Relaxed structures from a DFT study of the etch step *MoCl3 + *Cl → MoCl4(g) (the Mo is an adatom, and takes Cl from the terrace) on Mo(110) with 0.9 Cl per nm² on its terrace

They can include metastable forms and reference structures, such as a clean host or a free molecule. Learned potentials proposed many of the starting structures, and made any amorphous part.

A slab (4 Cl and 65 Mo atoms), relaxed in r2SCAN+rVV10 with the first 32 atoms held:
69
Lattice="10.8912 0 0 -3.6304 10.2683 0 0 0 22.5" pbc="T T F"
Mo 0.908 1.284 6
Mo 3.63 1.284 6
Mo 6.353 1.284 6
Mo 9.076 1.284 6
Mo 0 3.851 6
Mo 2.723 3.851 6
Mo 5.446 3.851 6
Mo 8.168 3.851 6
Mo -0.908 6.418 6
Mo 1.815 6.418 6
Mo 4.538 6.418 6
Mo 7.261 6.418 6
Mo -1.815 8.985 6
Mo 0.908 8.985 6
Mo 3.63 8.985 6
Mo 6.353 8.985 6
Mo 0 0 8.223
Mo 2.723 0 8.223
Mo 5.446 0 8.223
Mo 8.168 0 8.223
Mo -0.908 2.567 8.223
Mo 1.815 2.567 8.223
Mo 4.538 2.567 8.223
Mo 7.261 2.567 8.223
Mo -1.815 5.134 8.223
Mo 0.908 5.134 8.223
Mo 3.63 5.134 8.223
Mo 6.353 5.134 8.223
Mo -2.723 7.701 8.223
Mo 0 7.701 8.223
Mo 2.723 7.701 8.223
Mo 5.446 7.701 8.223
Mo 2.714 3.841 10.447
Mo 5.428 3.829 10.448
Mo 8.194 3.861 10.432
Mo 4.529 6.397 10.449
Mo 7.259 6.437 10.447
Mo -1.811 8.998 10.443
Mo 0.912 8.96 10.442
Mo 3.612 8.981 10.439
Mo 6.375 9.024 10.414
Mo 0.906 1.3 10.468
Mo 3.643 1.272 10.467
Mo 6.356 1.276 10.462
Mo 9.076 1.294 10.458
Mo -0.008 3.873 10.451
Mo -0.926 6.428 10.466
Mo 1.82 6.407 10.471
Mo 8.211 0.006 12.627
Mo 7.228 2.548 12.593
Mo 1.842 2.563 12.559
Mo 4.459 2.594 12.633
Mo 9.918 2.578 12.629
Mo -1.784 5.078 12.638
Mo 0.873 5.144 12.573
Mo 6.381 5.09 12.616
Mo -0.019 7.716 12.567
Mo 8.143 7.705 12.647
Mo 5.414 7.772 12.553
Mo -3.566 10.227 12.615
Mo 1.879 10.212 12.632
Mo -0.934 10.259 12.573
Mo 3.702 5.112 12.696
Mo 2.658 7.744 12.672
Cl 5.785 1.658 14.535
Mo 5.247 6.362 14.466
Cl 9.682 0.889 14.559
Cl 7.763 6.091 14.711
Cl 2.845 6.254 14.835

A slab (4 Cl and 65 Mo atoms), relaxed in r2SCAN+rVV10 with the first 32 atoms held:
69
Lattice="10.8912 0 0 -3.6304 10.2683 0 0 0 22.5" pbc="T T F"
Mo 0.908 1.284 6
Mo 3.63 1.284 6
Mo 6.353 1.284 6
Mo 9.076 1.284 6
Mo 0 3.851 6
Mo 2.723 3.851 6
Mo 5.446 3.851 6
Mo 8.168 3.851 6
Mo -0.908 6.418 6
Mo 1.815 6.418 6
Mo 4.538 6.418 6
Mo 7.261 6.418 6
Mo -1.815 8.985 6
Mo 0.908 8.985 6
Mo 3.63 8.985 6
Mo 6.353 8.985 6
Mo 0 0 8.223
Mo 2.723 0 8.223
Mo 5.446 0 8.223
Mo 8.168 0 8.223
Mo -0.908 2.567 8.223
Mo 1.815 2.567 8.223
Mo 4.538 2.567 8.223
Mo 7.261 2.567 8.223
Mo -1.815 5.134 8.223
Mo 0.908 5.134 8.223
Mo 3.63 5.134 8.223
Mo 6.353 5.134 8.223
Mo -2.723 7.701 8.223
Mo 0 7.701 8.223
Mo 2.723 7.701 8.223
Mo 5.446 7.701 8.223
Mo 3.651 1.284 10.441
Mo 9.074 1.296 10.434
Mo 2.702 3.838 10.443
Mo -0.014 3.855 10.447
Mo 7.247 6.417 10.447
Mo 0.91 8.99 10.444
Mo 6.36 9.021 10.435
Mo 0.924 1.28 10.478
Mo 6.373 1.277 10.459
Mo 5.425 3.841 10.456
Mo 8.16 3.856 10.458
Mo -0.911 6.409 10.452
Mo 1.822 6.412 10.461
Mo 4.548 6.395 10.456
Mo -1.813 8.98 10.468
Mo 3.647 8.993 10.457
Mo 10.838 0.077 12.57
Mo 4.54 2.546 12.593
Mo 7.29 2.513 12.562
Mo -0.909 2.571 12.579
Mo 1.83 2.578 12.556
Mo -1.793 5.14 12.605
Mo 0.886 5.141 12.614
Mo -2.658 7.706 12.585
Mo 0.026 7.697 12.565
Mo 2.664 7.684 12.595
Mo 5.473 7.724 12.621
Mo 1.782 10.24 12.574
Mo -0.87 10.252 12.639
Mo 3.676 5.07 12.683
Mo 6.35 5.127 12.711
Mo 4.518 10.247 12.691
Mo 4.954 6.243 14.525
Cl -2.396 9.415 14.517
Cl 2.463 6.146 14.737
Cl 4.939 8.9 14.888
Cl 7.118 5.295 15.138

A slab (4 Cl and 65 Mo atoms), relaxed in r2SCAN+rVV10 with the first 32 atoms held:
69
Lattice="10.8912 0 0 -3.6304 10.2683 0 0 0 22.5" pbc="T T F"
Mo 0.908 1.284 6
Mo 3.63 1.284 6
Mo 6.353 1.284 6
Mo 9.076 1.284 6
Mo 0 3.851 6
Mo 2.723 3.851 6
Mo 5.446 3.851 6
Mo 8.168 3.851 6
Mo -0.908 6.418 6
Mo 1.815 6.418 6
Mo 4.538 6.418 6
Mo 7.261 6.418 6
Mo -1.815 8.985 6
Mo 0.908 8.985 6
Mo 3.63 8.985 6
Mo 6.353 8.985 6
Mo 0 0 8.223
Mo 2.723 0 8.223
Mo 5.446 0 8.223
Mo 8.168 0 8.223
Mo -0.908 2.567 8.223
Mo 1.815 2.567 8.223
Mo 4.538 2.567 8.223
Mo 7.261 2.567 8.223
Mo -1.815 5.134 8.223
Mo 0.908 5.134 8.223
Mo 3.63 5.134 8.223
Mo 6.353 5.134 8.223
Mo -2.723 7.701 8.223
Mo 0 7.701 8.223
Mo 2.723 7.701 8.223
Mo 5.446 7.701 8.223
Mo 3.651 1.281 10.443
Mo 9.07 1.298 10.432
Mo 5.422 3.832 10.443
Mo 7.256 6.43 10.447
Mo 0.91 8.986 10.438
Mo 6.37 9.021 10.437
Mo 0.924 1.286 10.478
Mo 6.37 1.274 10.456
Mo 2.708 3.838 10.453
Mo -0.014 3.859 10.452
Mo 8.168 3.854 10.454
Mo -0.922 6.419 10.459
Mo 1.821 6.411 10.463
Mo 4.54 6.392 10.455
Mo -1.81 8.995 10.458
Mo 3.643 8.988 10.461
Mo 10.836 0.089 12.559
Mo 7.289 2.505 12.572
Mo 1.834 2.589 12.552
Mo 4.544 2.56 12.593
Mo 9.971 2.574 12.585
Mo -1.791 5.115 12.641
Mo 0.863 5.142 12.597
Mo 6.339 5.092 12.648
Mo 0.03 7.681 12.561
Mo 2.64 7.682 12.608
Mo 5.45 7.766 12.603
Mo -0.867 10.232 12.627
Mo 1.788 10.235 12.574
Mo 3.705 5.079 12.701
Mo -2.672 7.69 12.657
Mo 4.512 10.267 12.699
Mo 5.159 6.276 14.497
Cl -2.388 9.51 14.521
Cl 7.698 5.967 14.741
Cl 2.708 6.2 14.8
Cl 5.033 8.961 14.879

A molecule (4 Cl and 1 Mo atoms, net moment 2 μB), relaxed in r2SCAN+rVV10:
5
pbc="F F F"
Mo 0 0 0
Cl -1.148 -0.87 -1.708
Cl 0.956 -1.646 1.17
Cl -1.388 1.146 1.324
Cl 1.58 1.369 -0.786

A slab (4 Cl and 65 Mo atoms), relaxed in r2SCAN+rVV10 with the first 32 atoms held:
69
Lattice="10.8912 0 0 -3.6304 10.2683 0 0 0 22.5" pbc="T T F"
Mo 0.908 1.284 6
Mo 3.63 1.284 6
Mo 6.353 1.284 6
Mo 9.076 1.284 6
Mo 0 3.851 6
Mo 2.723 3.851 6
Mo 5.446 3.851 6
Mo 8.168 3.851 6
Mo -0.908 6.418 6
Mo 1.815 6.418 6
Mo 4.538 6.418 6
Mo 7.261 6.418 6
Mo -1.815 8.985 6
Mo 0.908 8.985 6
Mo 3.63 8.985 6
Mo 6.353 8.985 6
Mo 0 0 8.223
Mo 2.723 0 8.223
Mo 5.446 0 8.223
Mo 8.168 0 8.223
Mo -0.908 2.567 8.223
Mo 1.815 2.567 8.223
Mo 4.538 2.567 8.223
Mo 7.261 2.567 8.223
Mo -1.815 5.134 8.223
Mo 0.908 5.134 8.223
Mo 3.63 5.134 8.223
Mo 6.353 5.134 8.223
Mo -2.723 7.701 8.223
Mo 0 7.701 8.223
Mo 2.723 7.701 8.223
Mo 5.446 7.701 8.223
Mo 3.636 1.273 10.447
Mo 6.347 1.294 10.446
Mo 2.716 3.838 10.441
Mo -0.011 3.851 10.448
Mo 3.637 8.997 10.441
Mo 6.364 8.984 10.448
Mo 0.904 1.28 10.462
Mo 9.08 1.287 10.462
Mo 5.456 3.844 10.454
Mo 8.168 3.857 10.451
Mo -0.901 6.409 10.468
Mo 1.813 6.4 10.457
Mo 4.54 6.436 10.457
Mo 7.254 6.427 10.468
Mo -1.815 8.978 10.451
Mo 0.898 8.992 10.453
Mo 2.685 0.024 12.587
Mo 5.407 0.04 12.626
Mo 8.173 -0.001 12.55
Mo 4.576 2.526 12.626
Mo 7.298 2.542 12.588
Mo 1.81 2.569 12.551
Mo 9.967 2.568 12.579
Mo 3.633 5.123 12.585
Mo 6.41 5.07 12.609
Mo 9.076 5.129 12.591
Mo -2.723 7.706 12.591
Mo 2.72 7.713 12.585
Mo -0.056 7.767 12.609
Mo -3.614 10.267 12.579
Mo 0.885 5.112 12.708
Mo 5.468 7.722 12.708
Mo 3.178 6.418 14.611
Cl 4.78 4.347 14.692
Cl 1.577 8.489 14.693
Cl 1.208 5.113 15.194
Cl 5.149 7.723 15.194

A slab (4 Cl and 65 Mo atoms), relaxed in r2SCAN+rVV10 with the first 32 atoms held:
69
Lattice="10.8912 0 0 -3.6304 10.2683 0 0 0 22.5" pbc="T T F"
Mo 0.908 1.284 6
Mo 3.63 1.284 6
Mo 6.353 1.284 6
Mo 9.076 1.284 6
Mo 0 3.851 6
Mo 2.723 3.851 6
Mo 5.446 3.851 6
Mo 8.168 3.851 6
Mo -0.908 6.418 6
Mo 1.815 6.418 6
Mo 4.538 6.418 6
Mo 7.261 6.418 6
Mo -1.815 8.985 6
Mo 0.908 8.985 6
Mo 3.63 8.985 6
Mo 6.353 8.985 6
Mo 0 0 8.223
Mo 2.723 0 8.223
Mo 5.446 0 8.223
Mo 8.168 0 8.223
Mo -0.908 2.567 8.223
Mo 1.815 2.567 8.223
Mo 4.538 2.567 8.223
Mo 7.261 2.567 8.223
Mo -1.815 5.134 8.223
Mo 0.908 5.134 8.223
Mo 3.63 5.134 8.223
Mo 6.353 5.134 8.223
Mo -2.723 7.701 8.223
Mo 0 7.701 8.223
Mo 2.723 7.701 8.223
Mo 5.446 7.701 8.223
Mo 0.894 1.269 10.449
Mo 3.611 1.268 10.449
Mo 2.719 3.835 10.449
Mo 5.449 3.879 10.436
Mo -0.901 6.415 10.446
Mo 4.55 6.445 10.433
Mo 7.27 6.432 10.436
Mo 6.364 1.268 10.454
Mo 9.06 1.291 10.465
Mo 0.008 3.845 10.465
Mo 8.158 3.854 10.456
Mo 1.826 6.42 10.467
Mo -1.824 8.977 10.45
Mo 0.914 8.981 10.48
Mo 3.62 8.998 10.459
Mo 6.353 8.991 10.471
Mo 4.537 2.526 12.532
Mo 5.464 7.715 12.545
Mo 0.02 0.01 12.578
Mo 2.685 0.03 12.625
Mo 8.135 0.018 12.601
Mo 9.947 2.561 12.57
Mo 0.817 5.131 12.619
Mo 6.383 5.137 12.621
Mo 3.674 5.174 12.599
Mo 9.063 5.151 12.562
Mo -2.714 7.698 12.581
Mo 0.005 7.662 12.58
Mo 1.833 2.573 12.682
Mo 7.282 2.566 12.65
Mo 2.686 7.701 12.685
Mo 1.866 10.212 12.659
Mo 3.553 3.693 14.549
Cl 4.121 0.938 14.65
Cl 6.108 3.727 14.781
Cl 1.095 3.678 14.852
Cl 3.314 6.266 14.89

A slab (4 Cl and 65 Mo atoms), relaxed in r2SCAN+rVV10 with the first 32 atoms held:
69
Lattice="10.8912 0 0 -3.6304 10.2683 0 0 0 22.5" pbc="T T F"
Mo 0.908 1.284 6
Mo 3.63 1.284 6
Mo 6.353 1.284 6
Mo 9.076 1.284 6
Mo 0 3.851 6
Mo 2.723 3.851 6
Mo 5.446 3.851 6
Mo 8.168 3.851 6
Mo -0.908 6.418 6
Mo 1.815 6.418 6
Mo 4.538 6.418 6
Mo 7.261 6.418 6
Mo -1.815 8.985 6
Mo 0.908 8.985 6
Mo 3.63 8.985 6
Mo 6.353 8.985 6
Mo 0 0 8.223
Mo 2.723 0 8.223
Mo 5.446 0 8.223
Mo 8.168 0 8.223
Mo -0.908 2.567 8.223
Mo 1.815 2.567 8.223
Mo 4.538 2.567 8.223
Mo 7.261 2.567 8.223
Mo -1.815 5.134 8.223
Mo 0.908 5.134 8.223
Mo 3.63 5.134 8.223
Mo 6.353 5.134 8.223
Mo -2.723 7.701 8.223
Mo 0 7.701 8.223
Mo 2.723 7.701 8.223
Mo 5.446 7.701 8.223
Mo -0.028 3.831 10.431
Mo 1.814 6.416 10.418
Mo -1.811 8.978 10.449
Mo 3.66 9.004 10.428
Mo 0.918 1.278 10.454
Mo 3.63 1.284 10.452
Mo 6.343 1.29 10.454
Mo 9.076 1.285 10.483
Mo 2.707 3.858 10.455
Mo 5.44 3.858 10.45
Mo 8.158 3.857 10.458
Mo -0.903 6.404 10.468
Mo 4.534 6.431 10.471
Mo 7.261 6.418 10.478
Mo 0.923 8.978 10.454
Mo 6.363 8.978 10.459
Mo 8.169 0.014 12.549
Mo 9.982 2.551 12.549
Mo 2.717 0.004 12.584
Mo 5.439 0.04 12.56
Mo 1.817 2.532 12.561
Mo 4.543 2.564 12.582
Mo 7.24 2.588 12.592
Mo 0.898 5.117 12.625
Mo 6.352 5.125 12.586
Mo -2.724 7.713 12.585
Mo 2.733 7.722 12.619
Mo -3.608 10.244 12.59
Mo 3.627 5.073 12.66
Mo -1.815 5.161 12.665
Mo 5.45 7.671 12.666
Mo 0.004 7.76 12.651
Mo 1.818 6.446 14.63
Cl -0.241 4.87 14.843
Cl 3.909 8.024 14.82
Cl 0.109 8.092 15.142
Cl 3.517 4.801 15.156
